Relaxed surfaces of CaNb2O4 (Pbcm)

Miller indices refer to the conventional cell with roughly a = 5.1 Å, b = 11.9 Å, c = 5.8 Å. A slab's termination, or an adsorbate's site, needn't be the most stable one. Unless it was free, the lattice is the bulk crystal's, which may come from another functional.

A (001) slab (8 Ca, 16 Nb and 32 O atoms), relaxed in r2SCAN:
56
Lattice="5.0583 0 0 0 11.8979 0 0 0 26.7582" pbc="T T F"
O 0.228 7.55 7.667
O 0.123 10.29 7.716
Nb 1.544 8.97 7.782
O 2.272 4.164 8.812
O 2.351 1.427 8.991
Nb 4.204 8.846 9.006
Ca 4.083 11.853 8.962
Nb 1.01 2.761 9.051
Ca 1.002 6.015 9.086
O 2.554 7.616 9.105
O 2.591 10.159 9.132
Nb 3.372 2.904 10.297
O 4.997 4.228 10.307
O 5.016 1.592 10.474
O 0.002 10.229 10.518
O 0.012 7.56 10.57
Nb 1.728 8.898 10.573
O 2.488 1.701 11.832
Nb 0.815 2.996 11.844
O 2.527 4.245 11.756
Ca 4.073 5.889 11.903
Ca 0.979 11.832 11.917
O 2.583 7.635 12.04
Nb 4.234 8.947 11.996
O 2.546 10.202 12.022
O 5.032 1.647 13.294
Nb 3.333 2.976 13.27
O 5.037 4.308 13.308
O 0.022 7.59 13.451
Nb 1.726 8.921 13.489
O 0.026 10.251 13.464
O 2.513 1.696 14.736
O 2.475 4.263 14.719
Ca 4.08 0.066 14.841
Nb 0.824 2.951 14.762
Ca 0.985 6.009 14.856
Nb 4.243 8.902 14.914
O 2.57 10.197 14.926
O 2.531 7.653 15.002
O 5.057 1.669 16.241
Nb 3.33 3 16.185
O 5.046 4.338 16.188
O 0.042 10.305 16.284
O 0.062 7.67 16.451
Nb 1.687 8.993 16.461
O 2.467 1.739 17.627
O 2.505 4.282 17.653
Ca 4.056 5.883 17.672
Nb 4.048 9.137 17.707
Ca 0.975 0.045 17.796
Nb 0.855 3.052 17.752
O 2.707 10.471 17.768
O 2.787 7.734 17.947
O 4.935 1.608 19.043
Nb 3.515 2.928 18.976
O 4.83 4.348 19.091

A (001) slab (8 Ca, 16 Nb and 32 O atoms), relaxed in r2SCAN with the first 28 atoms held:
56
Lattice="5.0583 0 0 0 11.8979 0 0 0 25.2722" pbc="T T F"
O 5.021 4.309 10.432
O 0.037 10.258 10.432
O 5.021 1.64 10.482
Nb 3.319 2.974 10.457
O 0.037 7.589 10.482
Nb 1.74 8.923 10.457
O 2.459 1.708 11.918
Nb 0.808 3.018 11.918
O 2.5 4.281 11.918
Ca 4.09 5.904 11.918
O 2.599 7.657 11.918
Nb 4.25 8.967 11.918
O 2.559 10.23 11.918
Ca 0.968 11.853 11.918
O 5.021 1.64 13.354
Nb 3.319 2.974 13.379
O 5.021 4.309 13.404
O 0.037 7.589 13.354
Nb 1.74 8.923 13.379
O 0.037 10.258 13.404
Ca 4.09 0.045 14.84
O 2.5 1.668 14.84
Nb 0.808 2.931 14.84
O 2.459 4.241 14.84
Ca 0.968 5.994 14.84
O 2.559 7.617 14.84
Nb 4.25 8.88 14.84
O 2.599 10.19 14.84
O 4.853 1.714 7.558
O 0.206 7.663 7.558
Nb 3.495 3.071 7.66
O 4.937 4.332 7.651
Nb 1.563 9.02 7.66
O 0.121 10.281 7.651
Ca 4.179 0.044 8.898
Nb 0.832 2.938 8.944
Ca 0.879 5.993 8.898
Nb 4.226 8.887 8.944
O 2.514 1.716 8.955
O 2.45 4.249 9.011
O 2.544 7.665 8.955
O 2.608 10.198 9.011
O 4.957 4.347 16.178
O 0.101 10.296 16.178
O 4.983 1.68 16.391
Nb 3.324 3.017 16.368
O 0.075 7.629 16.391
Nb 1.734 8.966 16.368
Nb 0.898 3.183 17.627
O 2.228 4.537 17.606
Ca 3.9 5.918 17.59
Nb 4.161 9.132 17.627
O 2.83 10.486 17.606
Ca 1.159 11.867 17.59
O 2.254 1.839 17.884
O 2.804 7.788 17.884

A (001) slab (12 Ca, 24 Nb and 48 O atoms), relaxed in r2SCAN with the first 34 atoms held:
84
Lattice="5.0583 0 0 0 11.8979 0 0 0 32.6024" pbc="T T F"
O 5.021 1.64 13.354
Nb 3.319 2.974 13.379
O 5.021 4.309 13.404
O 0.037 7.589 13.354
Nb 1.74 8.923 13.379
O 0.037 10.258 13.404
Ca 4.09 0.045 14.84
O 2.5 1.668 14.84
Nb 0.808 2.931 14.84
O 2.459 4.241 14.84
Ca 0.968 5.994 14.84
O 2.559 7.617 14.84
Nb 4.25 8.88 14.84
O 2.599 10.19 14.84
O 5.021 1.64 16.326
Nb 3.319 2.974 16.301
O 5.021 4.309 16.276
O 0.037 7.589 16.326
Nb 1.74 8.923 16.301
O 0.037 10.258 16.276
O 2.459 1.708 17.762
Nb 0.808 3.018 17.762
O 2.5 4.281 17.762
Ca 4.09 5.904 17.762
O 2.599 7.657 17.762
Nb 4.25 8.967 17.762
O 2.559 10.23 17.762
Ca 0.968 11.853 17.762
O 5.021 1.64 19.198
Nb 3.319 2.974 19.223
O 5.021 4.309 19.248
O 0.037 7.589 19.198
Nb 1.74 8.923 19.223
O 0.037 10.258 19.248
O 0.23 7.577 7.589
O 0.126 10.327 7.648
Nb 1.544 9.001 7.698
O 2.273 4.192 8.899
Nb 4.207 8.874 8.924
Ca 4.096 11.883 8.94
Ca 0.985 6.052 9.041
O 2.552 7.646 9.012
O 2.598 10.19 9.045
O 2.347 1.446 9.075
Nb 1.015 2.787 9.134
Nb 3.367 2.922 10.391
O 4.997 4.244 10.388
O 0.01 10.26 10.446
O 5.009 1.617 10.542
O 0.013 7.582 10.491
Nb 1.735 8.927 10.483
O 2.481 1.715 11.921
Nb 0.808 3.008 11.93
O 2.525 4.253 11.865
Ca 4.087 5.905 11.91
O 2.595 7.651 11.929
Nb 4.246 8.965 11.913
O 2.559 10.224 11.935
Ca 0.979 11.837 11.903
Ca 4.08 0.061 20.699
O 2.499 1.674 20.668
Nb 0.812 2.933 20.689
O 2.463 4.247 20.674
Ca 0.972 5.993 20.692
O 2.533 7.645 20.737
Nb 4.251 8.89 20.673
O 2.577 10.183 20.681
Nb 3.324 2.971 22.119
O 5.045 4.316 22.112
O 0.049 10.281 22.061
O 5.048 1.638 22.157
O 0.062 7.653 22.215
Nb 1.691 8.976 22.211
Nb 4.043 9.111 23.468
O 2.711 10.452 23.527
O 2.461 1.708 23.557
O 2.506 4.252 23.59
Ca 4.073 5.846 23.561
Ca 0.962 0.015 23.662
Nb 0.852 3.023 23.679
O 2.786 7.706 23.703
Nb 3.514 2.897 24.904
O 4.933 1.571 24.955
O 4.828 4.321 25.013
